Relaxed surfaces of BaHfSe3 (Pnma)

Miller indices refer to the conventional cell with roughly a = 9.1 Å, b = 4.0 Å, c = 14.9 Å. A slab's termination, or an adsorbate's site, needn't be the most stable one. Unless it was free, the lattice is the bulk crystal's, which may come from another functional.

A (110) slab (12 Ba, 12 Hf and 36 Se atoms), relaxed in r2SCAN+rVV10:
60
Lattice="9.895 0 0 0 14.9347 0 0 0 27.0412" pbc="T T F"
Se 4.986 12.17 7.557
Se 5.425 7.491 8.369
Ba 1.886 12.031 8.645
Se 6.716 1.428 8.676
Se 1.851 8.579 8.673
Ba 7.099 4.799 8.923
Hf 5.421 14.205 8.894
Hf 3.45 6.782 9.728
Se 9.011 10.687 9.684
Se 3.169 14.861 9.713
Se 4.172 4.317 9.787
Ba 5.88 10.145 10.18
Se 9.716 14.725 10.226
Hf 9.892 8.471 10.526
Se 0.969 5.927 10.769
Ba 1.808 2.547 10.977
Se 6.344 13.35 11.061
Hf 7.672 0.856 11.165
Se 7.619 7.444 11.328
Se 8.485 3.264 11.508
Se 3.096 11.626 11.594
Se 4.001 7.626 12.083
Hf 3.918 13.988 12.235
Se 5.102 1.551 12.424
Ba 9.84 12.343 12.404
Ba 5.836 4.815 12.758
Se 0.686 9.091 12.896
Hf 1.814 6.541 13.205
Se 1.779 0.029 13.319
Se 7.132 10.68 13.359
Se 2.763 4.255 13.682
Se 8.116 14.906 13.722
Hf 8.081 8.393 13.836
Se 9.209 5.844 14.145
Ba 4.06 10.12 14.283
Ba 0.055 2.591 14.637
Se 4.793 13.384 14.618
Hf 5.977 0.947 14.806
Se 5.894 7.309 14.958
Se 6.799 3.309 15.447
Se 1.41 11.67 15.533
Se 2.276 7.49 15.714
Hf 2.223 14.078 15.876
Se 3.551 1.585 15.98
Ba 8.087 12.388 16.064
Se 8.926 9.008 16.272
Hf 0.003 6.464 16.515
Se 0.179 0.209 16.815
Ba 4.015 4.789 16.862
Se 6.726 0.073 17.328
Hf 6.445 8.153 17.313
Se 5.723 10.618 17.254
Se 0.884 4.248 17.357
Hf 4.474 0.73 18.147
Ba 2.796 10.135 18.118
Ba 8.009 2.904 18.396
Se 8.044 6.356 18.368
Se 3.179 13.506 18.365
Se 4.47 7.444 18.672
Se 4.909 2.765 19.484

A (111) slab (12 Ba, 12 Hf and 36 Se atoms), relaxed in r2SCAN+rVV10:
60
Lattice="9.895 0 0 1.6191 15.3768 0 0 0 25.921" pbc="T T F"
Se 5.702 0.252 7.868
Se 9.495 0.765 7.998
Ba 7.16 6.172 8.049
Se 5.275 8.637 7.975
Se 1.692 9.338 8.366
Se 4.869 12.931 8.368
Se 4.228 5.08 8.549
Hf 3.374 7.455 9.083
Ba 1.805 13.146 9.116
Ba 1.695 3.115 9.246
Hf 7.489 1.262 9.397
Hf 5.706 14.815 9.745
Se 8.279 3.685 9.874
Se 0.892 6.366 9.919
Se 9.029 11.323 10.002
Hf 9.882 8.977 10.279
Ba 5.857 10.66 10.426
Se 1.818 0.141 10.847
Se 5.033 1.818 10.819
Se 7.601 7.811 10.856
Se 9.708 15.222 11.497
Se 3.968 7.707 11.572
Ba 5.849 4.83 11.673
Se 3.014 11.829 11.927
Se 6.469 13.589 11.876
Se 2.709 4.073 12.296
Hf 1.773 6.404 12.391
Se 10.614 8.984 12.734
Hf 5.92 0.577 12.899
Ba 9.959 2.237 12.917
Ba 9.831 12.268 13.004
Hf 3.975 13.928 13.022
Se 9.176 5.521 13.187
Hf 8.122 8.101 13.53
Se 7.186 10.433 13.625
Se 3.426 0.917 14.045
Se 6.881 2.676 13.994
Ba 4.046 9.675 14.248
Se 5.927 6.798 14.349
Se 1.807 14.66 14.424
Se 2.294 6.694 15.065
Se 4.862 12.687 15.102
Se 8.077 14.364 15.074
Ba 4.038 3.846 15.495
Hf 9.908 5.528 15.642
Se 0.866 3.183 15.919
Se 9.003 8.14 16.002
Se 1.616 10.821 16.047
Hf 5.808 15.067 16.176
Hf 2.406 13.244 16.524
Ba 8.2 11.39 16.675
Ba 8.09 1.36 16.805
Hf 6.521 7.05 16.838
Se 5.667 9.425 17.372
Se 5.026 1.574 17.553
Se 8.203 5.167 17.555
Se 4.62 5.869 17.946
Ba 2.735 8.334 17.872
Se 10.295 13.74 17.923
Se 4.193 14.253 18.053

A (001) slab (4 Ba, 4 Hf and 12 Se atoms), relaxed in r2SCAN+rVV10:
20
Lattice="4.0026 0 0 0 9.0493 0 0 0 29.6322" pbc="T T F"
Se 3.002 2.765 7.91
Ba 1.001 4.998 8.798
Se 1.001 8.762 9.434
Hf 3.002 1.464 10.045
Se 3.002 6.054 11.077
Se 1.001 2.908 11.177
Hf 1.001 7.642 11.982
Se 3.002 0.262 12.612
Ba 3.002 3.91 13.685
Se 1.001 6.477 14.259
Se 1.001 1.952 15.373
Ba 3.002 8.434 15.947
Se 3.002 4.787 17.02
Hf 1.001 3.117 17.65
Se 1.001 7.433 18.455
Se 3.002 1.529 18.555
Hf 3.002 5.989 19.588
Se 1.001 4.237 20.198
Ba 1.001 0.473 20.834
Se 3.002 7.289 21.722

A (102) slab (16 Ba, 16 Hf and 48 Se atoms), relaxed in r2SCAN+rVV10:
80
Lattice="8.0052 0 0 0 23.4651 0 0 0 28.299" pbc="T T F"
Ba 5.002 1.57 8.439
Se 0.977 4.795 9.232
Se 5.01 4.775 9.196
Ba 3.01 10.67 9.24
Se 3.005 18.736 9.294
Se 7.004 18.741 9.286
Se 4.967 8.17 9.8
Se 5.002 22.04 9.844
Se 1.015 8.222 9.874
Se 1.003 21.989 9.893
Hf 2.961 6.348 9.992
Hf 7.033 6.391 9.969
Se 1.012 13.157 10.009
Se 4.996 13.162 10.001
Ba 2.997 15.705 10.403
Ba 7.013 15.703 10.357
Se 2.908 1.748 10.562
Se 7.1 1.742 10.556
Hf 1 19.49 10.886
Hf 5.005 19.47 10.88
Hf 2.977 22.847 11.536
Hf 7.029 22.844 11.536
Se 7 10.636 12.194
Se 3.005 10.636 12.322
Se 0.991 17.252 12.276
Se 5.017 17.254 12.254
Se 3.007 5.93 12.445
Se 6.992 5.948 12.414
Hf 5.052 12.433 12.442
Ba 0.992 3.348 12.545
Ba 5.008 3.285 12.518
Hf 0.944 12.429 12.462
Se 3.018 20.347 12.572
Se 6.991 20.347 12.571
Se 6.995 14.151 13.144
Se 3.01 14.108 13.154
Se 5.006 23.43 13.228
Se 0.999 23.445 13.252
Ba 0.989 8.282 13.535
Ba 5.01 8.28 13.518
Ba 3.013 17.708 14.764
Ba 6.998 17.711 14.781
Se 3.003 2.546 15.047
Se 7.002 2.561 15.071
Se 0.993 11.883 15.145
Se 5.013 11.84 15.155
Se 0.984 5.643 15.727
Se 5.017 5.644 15.728
Hf 3.059 13.562 15.837
Ba 3.011 22.643 15.754
Ba 7 22.706 15.781
Hf 6.956 13.558 15.857
Se 5.016 20.043 15.885
Se 0.995 20.06 15.854
Se 3.012 8.739 16.023
Se 6.991 8.737 16.045
Se 0.997 15.354 15.977
Se 5.008 15.355 16.105
Hf 1.026 3.143 16.763
Hf 4.979 3.147 16.763
Hf 3.003 6.501 17.413
Hf 7.003 6.52 17.419
Se 1.095 0.777 17.737
Se 4.908 0.784 17.743
Ba 1.005 10.286 17.896
Ba 4.995 10.287 17.942
Se 2.99 12.834 18.29
Se 7.012 12.829 18.298
Hf 1.042 19.642 18.307
Hf 4.974 19.6 18.33
Se 3 4.002 18.406
Se 2.987 17.769 18.425
Se 7.006 3.951 18.455
Se 7.041 17.82 18.499
Se 5.004 7.25 19.013
Se 0.997 7.255 19.005
Ba 0.992 15.321 19.059
Se 3.026 21.195 19.067
Se 6.998 21.215 19.103
Ba 7.006 0.955 19.86
